Relaxed structures: amorphous SiO2/HfO2 with an oxide layer of 75% Gd and 25% Al

Each slab has the added oxide between SiO2 below and HfO2 above. Learned potentials melted, quenched and relaxed it. DFT then relaxed only its middle, for up to 12 steps.

A slab (Al2Gd6Hf24O108Si24), relaxed in r2SCAN:
164
Lattice="10.5 0 0 0 10.5 0 0 0 29" pbc="T T F"
O 6.786 10.088 5.224
O 9.535 0.22 5.429
O 4.285 0.281 5.417
O 1.712 0.873 5.352
O 4.627 8.132 5.483
O 4.343 5.45 5.731
O 7.779 2.079 5.783
O 3.583 2.873 5.776
O 2.183 6.984 5.799
Si 5.308 9.598 5.835
Si 8.001 0.454 5.962
Si 3.167 1.306 5.985
O 9.868 6.897 6.108
Si 0.483 0.132 6.164
Si 3.774 6.914 6.195
O 8.024 4.979 6.375
O 0.832 9.074 6.437
Si 4.42 4.039 6.559
Si 0.841 7.464 6.587
Si 7.532 3.424 6.707
O 5.934 3.531 6.765
Si 8.569 6.41 6.998
O 7.524 7.674 7.24
O 5.565 9.463 7.432
O 7.997 10.326 7.491
O 0.487 0.898 7.611
O 3.092 1.121 7.59
O 3.866 6.94 7.839
Si 7.041 9.083 7.993
O 8.294 2.97 8.059
O 3.903 4.361 8.073
O 1.005 6.893 8.11
O 9.058 6.115 8.508
Si 1.804 0.98 8.555
Si 3.947 5.738 8.946
Si 0.011 6.209 9.226
O 1.824 2.438 9.317
O 0.377 4.635 9.49
O 2.016 10.178 9.462
Si 7.783 2.897 9.627
O 5.345 6.093 9.609
O 7.195 8.931 9.595
O 6.496 1.921 9.902
Si 1.75 3.94 9.949
O 7.246 4.366 9.939
O 2.776 5.244 9.973
O 4.575 0.241 10.161
Si 3.171 10.114 10.588
O 8.945 2.417 10.711
Si 6.427 5.529 10.665
O 0.12 6.971 10.651
Si 5.36 1.439 10.944
O 7.488 6.68 10.978
Si 7.426 8.299 11.099
O 4.151 2.53 11.275
O 3.215 8.777 11.417
O 1.767 3.498 11.536
O 8.91 8.625 11.711
O 2.455 0.64 11.805
O 5.508 5.123 11.905
Si 2.76 2.274 12.089
Si 10.204 7.707 12.075
O 6.318 8.733 12.149
Si 8.801 2.637 12.331
O 5.875 1.036 12.424
O 7.533 3.575 12.614
O 0.801 8.699 12.716
Al 2.347 9.389 12.811
O 10.151 3.071 13.16
O 10.02 6.522 13.219
O 8.425 1.445 13.458
Si 5.382 5.256 13.495
O 2.526 2.528 13.634
Gd 1.061 4.73 13.597
O 3.975 6.007 13.808
Hf 6.521 2.271 13.942
O 5.165 3.716 14.093
Gd 5.781 9.399 14.063
O 3.377 9.728 14.124
O 6.659 5.966 14.197
Gd 8.534 6.409 15.041
Hf 9.444 2.47 15.12
O 5.48 1.086 15.171
O 10.055 4.579 15.327
O 7.861 8.69 15.277
O 2.394 4.685 15.377
Gd 3.598 2.571 15.498
O 4.702 8.021 15.494
O 7.584 3.265 15.574
Hf 3.66 6.313 15.772
O 9.045 0.598 15.857
O 2.03 7.81 16.092
Hf 3.257 9.362 16.143
O 2.652 0.747 16.323
O 0.561 2.293 16.255
Si 8.558 9.661 16.382
O 5.049 5.132 16.634
Gd 1.074 4.419 17.151
Hf 6.716 4.209 17.281
O 9.682 8.83 17.282
O 7.855 5.771 17.453
O 2.847 2.83 17.706
O 2.646 6.127 17.743
O 7.545 9.991 17.692
Hf 1.344 1.284 17.842
O 4.439 9.03 17.809
O 7.504 2.397 18.032
O 10.464 6.123 17.957
Hf 1.279 7.685 18.137
O 1.892 9.677 18.063
Al 6.73 0.85 18.469
O 0.284 3.061 18.726
O 10.149 0.659 18.896
O 5.416 3.982 18.913
O 5.068 0.937 19
Gd 4.188 5.954 19.228
Hf 8.932 6.267 19.231
Hf 9.075 9.471 19.246
Hf 3.559 9.768 19.316
Hf 9.079 2.47 19.384
Hf 3.934 2.709 19.367
O 10.37 7.969 19.609
O 2.555 1.05 19.742
O 8.271 4.388 19.768
O 7.786 7.841 19.77
O 2.739 7.887 19.767
O 7.818 0.735 19.892
O 2.861 4.359 19.898
O 3.868 2.621 21.455
O 9.119 2.617 21.451
O 3.869 6.12 21.454
O 9.117 6.116 21.452
O 3.868 9.618 21.454
O 9.117 9.616 21.452
O 6.59 2.616 21.649
O 1.34 6.119 21.649
O 6.589 6.116 21.647
O 1.34 9.619 21.65
O 6.589 9.617 21.648
O 1.34 2.617 21.651
Hf 2.452 0.868 21.938
Hf 7.702 0.867 21.934
Hf 2.453 4.37 21.938
Hf 7.703 4.367 21.934
Hf 2.454 7.869 21.937
Hf 7.702 7.867 21.935
Hf 5.117 2.617 23.039
Hf 10.365 2.616 23.038
Hf 5.116 6.116 23.038
Hf 10.365 6.116 23.038
Hf 5.116 9.616 23.039
Hf 10.366 9.616 23.039
O 3.819 0.87 23.412
O 9.068 0.869 23.41
O 3.819 4.373 23.414
O 9.069 4.368 23.41
O 3.819 7.87 23.413
O 9.068 7.867 23.41
O 1.011 0.866 23.462
O 6.261 0.867 23.46
O 1.009 4.367 23.46
O 6.261 4.366 23.46
O 1.011 7.867 23.462
O 6.262 7.866 23.458

A slab (Al2Gd6Hf24O108Si24), relaxed in r2SCAN:
164
Lattice="10.5 0 0 0 10.5 0 0 0 29" pbc="T T F"
O 10.209 9.089 5.305
O 7.659 10.104 5.295
O 9.969 1.146 5.392
O 5.818 1.536 5.41
O 5.078 9.391 5.37
O 4.571 6.675 5.486
O 2.568 8.235 5.505
O 1.618 2.688 5.655
Si 9.177 10.267 5.825
Si 6.171 0 5.871
O 4.926 4.071 5.856
O 2.42 5.132 5.896
O 7.561 3.459 6.044
Si 4.148 8.184 5.959
Si 1.2 8.951 6.019
O 1.77 10.483 6.031
Si 0.911 1.338 6.161
Si 6.017 2.934 6.249
Si 4.015 5.354 6.274
Si 1.333 4.062 6.49
O 10.188 4.301 6.497
Si 8.727 3.839 7.134
O 0.701 8.116 7.323
O 6.209 0.022 7.501
O 9.097 10.41 7.465
O 4.386 8.223 7.582
O 0.667 1.459 7.761
O 5.759 2.565 7.82
O 4.184 5.686 7.883
O 1.819 3.884 8.011
O 8.077 5.046 7.995
O 8.884 2.545 8.107
Si 9.695 1.157 8.351
Si 5.887 1.155 8.611
Si 4.749 7.035 8.642
O 6.361 6.863 8.852
Si 0.97 7.788 8.858
O 4.308 0.817 8.973
O 1.171 6.167 9.203
Si 7.476 5.743 9.329
O 2.291 8.63 9.286
Si 1.613 4.602 9.46
O 10.334 8.54 9.661
O 6.731 0.943 9.981
O 9.811 1.087 9.965
O 1.829 1.125 10.104
O 0.524 3.562 10.141
O 6.826 4.494 10.133
O 4.234 7.373 10.173
Si 3.4 0.927 10.271
O 8.476 6.553 10.255
O 2.902 4.554 10.466
Si 0.539 1.994 10.588
Si 3.063 8.389 10.664
Gd 8.747 8.544 10.911
O 3.886 2.205 11.116
O 3.674 9.913 11.069
Si 3.696 3.733 11.641
Si 6.896 1.044 11.659
Si 6.753 4.137 11.712
O 7.284 2.597 11.947
O 2.107 7.851 11.853
O 5.152 4.273 12.023
O 7.962 10.402 12.137
O 0.456 2.002 12.187
O 5.565 0.746 12.501
O 7.582 5.114 12.647
O 10.031 8.325 12.72
Al 4.149 10.363 12.87
O 2.856 3.766 13.025
O 2.556 0.55 13.054
Si 1.009 7.744 13.092
Si 1.182 1.265 13.418
O 0.728 6.215 13.651
O 4.42 9.017 13.863
O 0.092 0.329 14.149
Gd 8.891 5.61 14.226
Gd 8.667 9.707 14.334
O 1.699 8.395 14.42
Si 2.913 3.281 14.585
O 1.584 2.279 14.668
O 4.251 2.569 15.079
O 8.227 7.569 15.145
Al 3.298 8.846 15.137
O 7.867 3.933 15.397
O 7.618 0.662 15.631
O 2.67 4.502 15.624
Hf 1.456 6.204 15.621
Gd 6.313 2.456 15.772
O 10.365 4.784 15.873
O 3.243 10.329 16.143
Gd 0.98 0.394 16.219
O 3.239 7.381 16.154
O 0.128 7.293 16.438
O 9.627 9.67 16.53
Hf 9.072 3.816 17.005
Hf 8.829 7.626 17.07
O 10.016 1.966 17.155
Hf 8.38 0.481 17.53
O 2.043 1.907 17.647
O 8.012 5.758 17.633
O 7.605 2.356 17.706
O 5.597 3.859 17.766
O 1.864 5.81 17.777
O 7.553 9.079 17.783
O 5.59 0.531 17.901
Gd 3.374 3.974 17.855
O 1.828 9.258 17.865
Hf 3.512 0.392 18.122
Hf 3.151 7.477 18.152
O 4.524 6.107 18.562
O 4.296 9.025 18.804
O 10.047 4.023 18.855
Hf 6.435 5.562 18.954
O 9.966 7.47 18.993
O 9.981 0.361 19.066
O 4.127 2.148 19.056
Hf 0.686 2.155 19.122
Hf 6.089 2.252 19.159
Hf 6.224 9.282 19.239
Hf 0.578 5.697 19.31
Hf 0.55 9.188 19.344
O 7.248 0.486 19.738
O 1.91 3.932 19.709
O 6.937 7.42 19.711
O 1.997 0.446 19.771
O 7.138 3.935 19.824
O 1.926 7.428 19.797
O 0.743 2.189 21.371
O 5.993 2.191 21.375
O 0.748 5.692 21.374
O 5.997 5.689 21.374
O 0.746 9.193 21.374
O 5.996 9.192 21.376
O 3.271 2.191 21.573
O 8.522 2.19 21.571
O 3.275 5.689 21.572
O 8.524 5.69 21.569
O 3.274 9.191 21.572
O 8.523 9.19 21.578
Hf 2.161 0.439 21.857
Hf 7.411 0.44 21.86
Hf 2.161 3.94 21.858
Hf 7.41 3.94 21.858
Hf 2.163 7.44 21.858
Hf 7.412 7.44 21.86
Hf 4.746 2.19 22.962
Hf 9.998 2.189 22.959
Hf 4.749 5.688 22.961
Hf 9.997 5.689 22.959
Hf 4.748 9.19 22.961
Hf 10 9.189 22.962
O 0.796 0.441 23.331
O 6.044 0.442 23.333
O 0.793 3.939 23.329
O 6.044 3.939 23.331
O 0.795 7.441 23.33
O 6.045 7.438 23.332
O 3.603 0.44 23.384
O 8.854 0.442 23.386
O 3.602 3.941 23.387
O 8.852 3.94 23.382
O 3.604 7.441 23.383
O 8.854 7.437 23.386

A slab (Al2Gd6Hf24O108Si24), relaxed in r2SCAN:
164
Lattice="10.5 0 0 0 10.5 0 0 0 30" pbc="T T F"
O 7.376 3.233 5.391
O 6.539 0.26 5.799
Si 7.037 1.801 6.176
O 9.09 5.178 6.291
O 6.461 5.6 6.345
Si 7.638 4.477 6.432
O 8.537 1.467 6.704
O 4.227 7.091 6.805
O 10.352 9.984 6.761
O 5.668 2.308 6.916
O 6.605 8.215 6.864
O 0.634 2.072 6.984
O 10.481 7.232 7.019
Si 6.073 9.755 7.016
Si 5.798 6.813 7.174
O 4.453 9.65 7.153
Si 9.944 0.983 7.29
O 2.06 8.692 7.286
O 3.15 3.108 7.381
O 0.946 4.693 7.393
Si 10.15 5.696 7.416
Si 0.469 8.68 7.536
Si 3.575 8.362 7.622
Si 1.544 3.213 7.722
O 7.687 3.846 7.93
Si 4.573 2.698 8.042
O 6.627 10.364 8.431
O 5.784 6.479 8.781
O 9.738 0.863 8.891
O 9.519 5.755 8.91
O 4.537 1.378 8.998
O 5.279 3.87 8.956
O 0.088 8.867 9.118
O 3.736 7.984 9.211
O 1.504 2.949 9.31
Si 6.876 3.673 9.314
Si 5.978 0.838 9.563
O 6.96 2.114 9.803
Si 4.572 6.751 9.894
Si 10.377 10.268 9.903
O 1.302 0.484 10.39
O 7.699 4.59 10.396
Si 9.065 5.553 10.447
O 3.502 5.697 10.475
Si 1.264 2.148 10.692
O 5.773 0.135 11.003
O 8.588 7.036 10.979
O 9.409 9.734 11.082
O 5.383 7.432 11.151
O 10.384 5.098 11.253
O 10.348 2.105 11.57
O 2.335 2.876 11.705
Si 9.239 8.243 11.808
Gd 1.875 5.596 12.028
O 0.228 7.845 12.34
O 3.051 7.565 12.419
Si 4.65 7.759 12.528
Si 5.455 0.217 12.572
O 8.189 8.648 13.012
O 4.719 9.34 12.989
O 4.496 1.433 13.055
Si 0.007 1.576 13.109
O 1.537 0.852 13.187
Al 2.864 2.115 13.209
Gd 1.738 9.105 13.173
O 6.854 0.434 13.448
O 9.558 0.322 13.601
O 5.295 6.917 13.721
Si 8.162 9.999 13.893
O 4.955 4.245 14.14
O 10.457 2.715 14.19
Si 5.778 5.593 14.498
O 2.06 6.086 14.454
O 2.556 2.887 14.716
O 7.372 5.435 14.652
Gd 5.847 2.309 15.042
O 1.197 8.598 15.245
O 8.163 9.703 15.473
Al 0.958 2.486 15.638
Si 1.472 7.026 15.639
O 5.141 0.317 15.907
Gd 3.397 4.62 16.098
O 5.377 5.808 16.11
O 0.023 6.442 16.184
O 1.75 0.897 16.287
O 7.164 3.196 16.519
Gd 10.286 10.109 16.514
O 9.936 1.744 16.571
O 4.465 2.775 16.64
O 1.167 3.997 16.596
Hf 7.358 5.394 16.703
O 2.468 6.881 16.946
Hf 3.617 1.048 17.036
Si 0.123 5.118 17.123
Gd 6.45 9.348 17.08
O 9.159 4.485 17.172
O 7.479 7.265 17.481
Hf 8.492 2.437 17.764
O 7.709 0.459 17.941
O 4.066 10.131 18.334
O 3.464 4.868 18.56
O 0.567 5.598 18.615
O 0.191 10.259 18.639
O 2.843 2.119 18.694
O 7.032 5.071 18.663
Hf 2.595 6.641 18.999
O 10.113 2.886 19.108
O 6.687 8.926 19.314
Hf 1.126 1.504 19.366
O 4.171 7.676 19.528
O 7.561 2.317 19.608
Hf 7.313 7.032 19.556
O 1.725 8.254 19.916
Hf 7.194 0.29 19.991
O 9.104 7.804 19.986
Hf 3.355 3.707 20.154
Hf 3.684 9.461 20.171
Hf 0.136 4.458 20.283
Hf 10.469 9.12 20.331
O 5.138 3.082 20.445
Hf 6.803 4.055 20.364
O 1.898 0.198 20.696
O 1.546 2.947 20.698
O 8.813 5.207 20.701
O 1.992 5.471 20.7
O 5.887 5.865 20.744
O 5.31 0.2 20.753
O 9.03 0.165 20.756
O 0.166 4.285 22.377
O 3.66 4.285 22.376
O 7.162 4.29 22.371
O 0.16 9.536 22.374
O 3.668 9.537 22.372
O 7.159 9.538 22.374
O 0.162 1.561 22.574
O 3.665 1.561 22.567
O 7.163 1.566 22.558
O 0.165 6.81 22.569
O 3.663 6.812 22.566
O 7.162 6.813 22.567
Hf 1.912 0.448 22.857
Hf 5.415 0.445 22.856
Hf 8.91 0.448 22.858
Hf 1.913 5.696 22.862
Hf 5.412 5.697 22.857
Hf 8.912 5.699 22.857
Hf 0.162 3.034 23.961
Hf 3.664 3.03 23.959
Hf 7.162 3.032 23.953
Hf 0.163 8.282 23.957
Hf 3.664 8.282 23.957
Hf 7.162 8.282 23.958
O 1.912 4.324 24.335
O 5.411 4.323 24.327
O 8.911 4.325 24.328
O 1.913 9.575 24.326
O 5.412 9.574 24.332
O 8.907 9.575 24.329
O 1.914 1.883 24.385
O 5.417 1.881 24.382
O 8.908 1.884 24.384
O 1.914 7.134 24.385
O 5.411 7.131 24.384
O 8.912 7.134 24.383

A slab (Al2Gd6Hf24O108Si24), relaxed in r2SCAN:
164
Lattice="10.5 0 0 0 10.5 0 0 0 29" pbc="T T F"
O 6.931 1.698 5.173
O 6.355 4.455 5.403
O 7.755 9.486 5.397
O 8.863 3.273 5.522
O 6.727 7.056 5.672
Si 7.271 3.165 5.817
O 9.401 7.14 5.76
Si 6.895 0.259 5.975
O 0.881 2.665 6.01
O 5.298 10.439 5.977
O 4.234 6.1 6.087
Si 8.002 7.991 6.059
Si 5.842 5.8 6.218
O 1.516 6.285 6.226
O 3.029 1.208 6.595
O 3.01 3.944 6.617
Si 10.006 3.238 6.659
Si 2.876 5.554 6.811
Si 10.464 6.344 6.766
Si 2.219 2.569 6.929
O 10.113 4.796 7.105
Si 4.367 0.51 7.18
O 7.133 3.147 7.43
O 7.339 0.576 7.533
O 8.03 8.326 7.644
O 6.109 5.636 7.805
O 9.803 2.257 7.978
O 5.075 1.674 8.083
O 4.183 9.731 8.142
O 10.271 7.116 8.19
Si 6.678 1.872 8.3
O 2.779 5.827 8.411
O 1.797 2.549 8.509
Si 8.895 7.682 8.848
Si 0.338 2.517 9.188
Si 6.461 6.374 9.234
O 5.909 7.926 9.223
O 8.069 6.367 9.296
Si 4.553 8.793 9.441
O 7.233 1.973 9.781
O 3.514 7.625 9.87
O 0.07 3.928 9.981
Si 3.024 6.077 9.959
O 0.253 1.268 10.2
O 9.032 8.638 10.156
O 3.771 4.686 10.389
O 5.989 5.664 10.617
O 4.534 9.761 10.756
O 1.985 6.227 11.227
Si 7.328 2.425 11.329
Si 5.043 4.589 11.419
O 2.434 0.659 11.566
O 5.929 3.228 11.574
O 8.694 3.277 11.606
Si 10.198 3.869 11.573
Si 0.946 1.253 11.675
Si 9.121 8.168 11.723
O 8.223 6.861 11.944
O 0.199 7.986 11.961
Si 3.501 10.009 11.98
O 0.994 2.861 12.082
O 7.472 1.189 12.316
Si 1.633 7.41 12.31
O 2.671 8.662 12.406
O 10.476 0.539 12.685
O 10.384 4.991 12.684
O 4.354 4.731 12.879
O 8.629 9.16 12.927
Al 8.801 0.417 13.081
Si 7.37 6.536 13.296
O 4.254 10.488 13.299
Gd 2.073 4.562 13.505
O 7.269 4.941 13.505
O 6.006 7.325 13.511
O 1.726 6.766 13.794
O 8.375 6.968 14.597
Gd 5.635 3.811 14.672
O 8.736 0.391 14.802
Gd 9.196 4.624 14.833
Si 4.178 0.499 14.853
O 5.409 1.518 15.023
O 0.749 3.495 15.002
O 2.715 1.155 15.159
Hf 8.825 8.886 15.194
O 3.371 3.866 15.438
Gd 2.201 8.492 15.365
O 7.616 3.304 15.599
Gd 5.699 7.525 15.673
O 4.209 9.596 15.735
Al 2.068 2.655 15.844
O 0.129 8.927 15.907
O 3.581 6.98 16.091
O 7.146 9.258 16.121
Gd 7.275 1.24 16.278
O 5.775 5.295 16.353
O 9.126 5.102 16.965
Hf 3.553 5.261 17.025
O 1.625 5.314 17.223
O 2.102 9.11 17.536
O 1.732 2.635 17.561
O 5.902 2.767 17.616
O 8.905 8.078 17.75
O 8.918 0.116 17.76
Hf 7.347 4.165 17.782
O 5.693 0.174 17.874
O 8.958 2.79 17.86
O 5.651 8.069 17.877
Hf 0.174 4.236 18.021
Hf 0.138 9.354 18.092
Hf 3.993 9.414 18.151
Hf 7.291 9.414 18.323
O 4.298 5.515 18.795
O 7.248 5.787 18.99
O 0.468 0.513 19.191
O 3.584 0.54 19.151
Hf 5.549 1.767 19.339
Hf 9.09 1.547 19.407
Hf 2.094 1.86 19.428
O 10.32 5.497 19.408
Hf 9.026 6.893 19.43
Hf 5.501 6.837 19.491
O 7.33 0.503 19.664
O 3.813 2.917 19.848
O 0.298 2.975 19.798
O 7.242 3.083 19.769
O 4.044 8.336 19.8
O 10.49 8.349 19.766
O 7.28 8.196 19.911
O 9.023 1.85 21.497
O 2.025 1.855 21.5
O 5.527 1.856 21.5
O 2.019 7.104 21.498
O 5.525 7.106 21.495
O 9.028 7.099 21.496
O 2.025 4.38 21.689
O 5.524 4.382 21.686
O 9.024 4.375 21.692
O 2.025 9.63 21.69
O 5.524 9.632 21.687
O 9.026 9.627 21.689
Hf 0.275 3.262 21.981
Hf 3.774 3.265 21.981
Hf 7.273 3.262 21.982
Hf 0.274 8.51 21.982
Hf 3.773 8.516 21.979
Hf 7.274 8.514 21.977
Hf 2.025 0.597 23.082
Hf 5.525 0.598 23.081
Hf 9.025 0.596 23.081
Hf 2.024 5.848 23.08
Hf 5.525 5.849 23.077
Hf 9.025 5.847 23.081
O 3.773 7.14 23.448
O 7.274 7.141 23.448
O 0.272 1.887 23.452
O 3.775 1.89 23.452
O 7.275 1.889 23.456
O 0.276 4.697 23.507
O 3.775 4.699 23.507
O 7.271 4.7 23.507
O 0.272 7.138 23.457
O 0.275 9.947 23.508
O 3.776 9.948 23.508
O 7.274 9.948 23.504

A slab (Al2Gd6Hf24O108Si24), relaxed in r2SCAN:
164
Lattice="10.5 0 0 0 10.5 0 0 0 29" pbc="T T F"
O 0.493 5.216 5.094
O 2.573 7.153 5.282
O 10.473 7.84 5.537
O 10.097 2.412 5.697
Si 1.056 6.641 5.719
O 5.292 7.533 5.801
O 3.752 9.564 5.834
O 7.954 8.522 5.947
Si 0.107 3.94 6.086
Si 3.743 7.962 6.134
O 7.368 5.939 6.161
O 5.491 1.182 6.3
Si 6.806 7.455 6.417
O 10.063 10.273 6.424
Si 9.496 8.738 6.489
O 2.925 1.389 6.573
Si 4.159 0.345 6.726
O 8.011 1.134 6.834
Si 9.605 1.288 6.806
O 1.523 3.655 6.79
O 6.892 3.44 6.954
O 9.396 4.462 7.023
Si 6.64 1.864 7.231
Si 7.82 4.749 7.187
O 1.114 6.364 7.311
Si 2.595 2.684 7.463
O 3.295 7.754 7.698
O 3.906 3.559 7.782
O 6.683 7.696 8.029
O 9.544 8.254 8.05
O 10.08 1.79 8.3
O 5.128 5.672 8.25
O 4.412 10.347 8.262
Si 2.109 6.927 8.443
O 7.615 5.301 8.705
O 6.284 1.548 8.797
O 2.072 2.208 8.899
Si 4.027 4.717 8.903
Si 6.416 6.373 8.913
O 2.704 5.605 9.169
Si 5.131 0.645 9.514
Si 0.628 1.86 9.51
O 1.229 7.806 9.466
Si 10.091 7.778 9.498
O 9.598 6.336 10.063
O 0.663 0.445 10.276
O 4.603 4.131 10.278
O 4.101 1.562 10.354
O 0.158 3.013 10.531
O 6.467 6.812 10.471
O 9.627 8.863 10.601
O 5.819 10.16 10.59
Si 4.04 2.939 11.234
Si 10.445 10.009 11.378
Si 9.393 5.543 11.483
O 2.529 3.385 11.601
O 8.444 4.287 11.811
Si 0.961 3.571 11.886
O 0.407 5.136 11.986
Si 6.941 7.149 11.966
O 3.605 6.891 12.24
Si 5.958 10.051 12.223
O 9.483 0.262 12.43
O 8.489 6.683 12.388
O 6.813 8.671 12.401
O 4.965 2.799 12.495
O 1.04 9.521 12.457
Gd 8.717 2.292 12.77
O 6.758 0.807 12.899
O 6.029 6.201 12.979
O 4.556 9.996 12.985
O 0.455 2.629 13.069
Gd 2.872 8.692 13.221
Si 4.407 6.179 13.405
Al 5.831 2.075 13.768
O 3.933 4.766 14.023
Hf 0.208 0.135 14.22
O 7.239 3.013 14.239
Gd 7.607 5.142 14.294
O 4.317 7.256 14.701
O 2.166 0.101 14.784
O 1.77 7.28 14.813
O 9.576 1.621 14.972
O 9.738 4.746 14.996
O 10.038 9.115 15.091
O 4.849 2.04 15.252
Gd 10.186 7.044 15.639
O 5.926 5.037 15.729
Si 3.068 7.126 15.779
Hf 4.177 4.072 15.865
O 8.033 6.566 16.077
Hf 3.435 0.748 16.17
Hf 9.796 3.199 16.189
O 2.724 2.59 16.538
O 3.019 5.672 16.535
O 3.091 8.492 16.676
O 8.169 3.684 17.23
Hf 6.848 5.787 17.401
O 5.002 0.512 17.56
O 10.367 1.548 17.632
O 5.296 3.796 17.746
O 0.455 4.169 17.675
O 2.278 0.313 17.831
Gd 6.671 2.018 17.775
O 0.435 7.245 17.795
O 5.625 7.211 17.783
Hf 1.681 2.386 18.354
Hf 1.935 8.772 18.351
Al 1.554 5.633 18.475
O 2.601 4.247 18.884
O 8.31 6.026 18.943
O 2.748 6.935 18.907
O 8.771 9.249 18.901
O 8.259 1.839 19.308
Hf 9.651 0.517 19.352
Gd 9.328 3.975 19.37
Hf 9.576 7.518 19.431
Hf 4.405 0.323 19.495
Hf 4.661 7.499 19.46
O 3.232 1.989 19.598
Hf 4.394 3.772 19.553
O 3.325 9.174 19.644
O 5.699 2.127 19.859
O 5.417 5.589 19.934
O 0.399 5.735 19.906
O 0.574 9.15 19.862
O 0.458 2.152 19.984
O 5.743 9.21 19.971
O 4.522 0.413 21.578
O 9.772 0.41 21.574
O 4.522 3.917 21.58
O 9.773 3.912 21.57
O 4.521 7.413 21.581
O 9.771 7.411 21.571
O 1.802 0.41 21.777
O 7.051 0.409 21.764
O 1.803 3.908 21.774
O 7.052 3.91 21.765
O 1.802 7.411 21.776
O 7.048 7.407 21.772
Hf 0.689 2.159 22.059
Hf 5.937 2.159 22.055
Hf 0.689 5.66 22.056
Hf 5.934 5.657 22.063
Hf 0.688 9.159 22.059
Hf 5.937 9.159 22.058
Hf 3.276 0.409 23.166
Hf 8.522 0.407 23.156
Hf 3.274 3.909 23.167
Hf 8.525 3.907 23.155
Hf 3.274 7.41 23.168
Hf 8.525 7.406 23.157
O 4.572 2.163 23.532
O 9.82 2.162 23.53
O 4.571 5.66 23.542
O 9.82 5.657 23.527
O 4.573 9.162 23.536
O 9.821 9.156 23.53
O 2.129 2.16 23.591
O 7.378 2.157 23.579
O 2.128 5.66 23.587
O 7.379 5.655 23.585
O 2.13 9.16 23.59
O 7.38 9.16 23.58

A slab (Al2Gd6Hf24O108Si24), relaxed in r2SCAN:
164
Lattice="10.5 0 0 0 10.5 0 0 0 29" pbc="T T F"
O 1.396 0.926 5.251
O 4.021 1.155 5.293
O 2.792 8.955 5.298
O 6.609 2.054 5.447
O 0.823 3.657 5.557
Si 2.76 0.124 5.712
O 9.337 1.757 5.699
O 4.261 6.503 5.748
O 4.731 3.863 5.822
Si 0.438 2.083 5.941
Si 5.057 2.26 5.979
O 1.676 6.366 6.146
Si 2.963 7.455 6.129
O 9.622 5.495 6.358
Si 7.914 2.068 6.452
Si 0.707 5.04 6.495
Si 5.08 5.308 6.547
O 6.716 5.609 6.559
Si 8.201 5.135 7.128
O 8.079 3.522 7.156
O 2.84 0.066 7.331
O 0.707 1.94 7.524
O 7.493 1.018 7.643
O 5.08 1.998 7.592
O 3.342 8.028 7.606
O 5.368 9.921 7.906
O 1.086 4.467 8.008
O 4.499 5.243 8.076
Si 3.788 9.513 8.099
Si 6.01 0.874 8.321
O 8.447 5.785 8.585
Si 0.792 3.009 8.726
O 9.87 2.818 9.459
O 3.303 9.433 9.616
Si 4.607 5.407 9.712
Si 8.509 6.96 9.707
O 9.732 8.01 9.661
O 7.103 7.733 9.842
O 5.957 1.234 9.916
O 1.939 2.713 9.852
O 6.064 4.781 10.206
O 4.666 6.967 10.173
O 3.301 4.779 10.486
Si 5.821 7.898 10.823
O 5.544 9.458 10.813
O 1.063 9.836 10.773
Si 10.492 8.606 11.047
Si 2.671 9.879 11.027
Si 9.757 2.992 11.061
Si 2.144 3.784 11.074
O 8.5 6.015 11.062
Si 5.224 0.476 11.163
O 3.622 0.754 11.277
O 8.23 3.518 11.263
O 0.485 4.178 11.317
Si 7.299 4.835 11.279
O 0.694 7.309 11.683
O 9.871 1.728 12.034
O 9.307 9.18 11.996
O 6.012 7.598 12.393
O 2.982 9.036 12.362
O 5.971 0.706 12.633
O 2.599 3.316 12.562
O 6.861 5.107 12.748
Gd 10.046 6.031 12.903
Gd 8.524 0.347 13.1
O 0.675 4.439 13.959
Si 5.712 7.415 13.97
Al 3.262 9.371 14.014
Si 5.252 1.156 14.141
O 5.196 2.718 14.112
Si 1.989 3.464 14.081
O 4.945 6.032 14.335
O 3.764 0.525 14.393
O 8.25 2.251 14.425
Gd 6.672 4.153 14.611
O 10.381 7.473 14.574
O 4.709 8.57 14.587
O 1.188 2.136 14.67
O 7.053 7.595 14.848
O 8.855 5.013 14.914
Hf 9.867 3.302 15.155
O 1.88 9.304 15.165
O 6.291 0.549 15.26
O 2.936 4.033 15.251
Si 1.024 7.954 15.636
O 2.109 6.777 15.824
O 8.983 10.467 15.768
Al 7.795 1.286 16.015
Hf 3.839 5.738 15.982
Gd 8.706 6.949 16.058
Gd 2.156 0.864 16.299
O 5.556 4.594 16.439
O 8.351 2.93 16.73
O 0.308 3.607 16.837
O 0.043 8.308 16.93
Gd 5.665 9.138 16.894
O 4.456 7.297 17.19
O 3.948 0.098 17.512
O 7.699 8.349 17.525
O 0.418 0.454 17.66
O 7.391 0.524 17.665
Hf 9.217 9.794 17.694
O 7.631 5.688 17.824
O 0.185 5.752 17.923
O 3.604 5.05 18.011
Hf 1.711 4.266 18.237
Hf 9.172 4.26 18.218
Hf 5.907 4.3 18.316
O 2.362 2.302 18.363
O 5.277 2.484 18.821
Hf 3.889 1.054 19.237
O 7.589 3.369 19.151
Hf 3.999 6.933 19.18
O 2.247 7.871 19.203
O 0.087 3.3 19.298
O 5.707 8.038 19.275
Hf 0.551 1.393 19.414
Hf 7.147 1.457 19.42
Hf 7.54 7.149 19.354
O 9.328 8.25 19.384
Hf 0.472 7.029 19.452
O 9.117 0.543 19.648
O 5.608 5.54 19.823
O 5.624 0.228 19.922
O 1.91 5.377 19.902
O 9.08 5.637 19.912
O 2.134 0.288 19.955
O 0.363 1.478 21.517
O 3.873 1.478 21.52
O 7.362 1.479 21.52
O 0.367 6.729 21.517
O 3.871 6.727 21.518
O 7.365 6.729 21.518
O 0.367 4.198 21.706
O 3.869 4.197 21.709
O 7.371 4.199 21.71
O 0.363 9.45 21.721
O 3.866 9.449 21.718
O 7.361 9.448 21.719
Hf 2.114 0.06 22.002
Hf 5.614 0.065 22.007
Hf 9.111 0.061 22.004
Hf 2.119 5.312 21.995
Hf 5.619 5.315 21.995
Hf 9.118 5.313 21.997
Hf 0.365 2.726 23.101
Hf 3.867 2.726 23.102
Hf 7.367 2.727 23.104
Hf 0.363 7.972 23.107
Hf 3.865 7.973 23.107
Hf 7.361 7.973 23.108
O 2.115 1.426 23.474
O 5.615 1.43 23.483
O 9.112 1.427 23.476
O 2.116 3.868 23.52
O 5.617 3.873 23.522
O 9.119 3.871 23.526
O 2.114 6.673 23.473
O 5.616 6.675 23.477
O 9.115 6.675 23.475
O 2.115 9.116 23.529
O 5.612 9.12 23.536
O 9.111 9.117 23.531
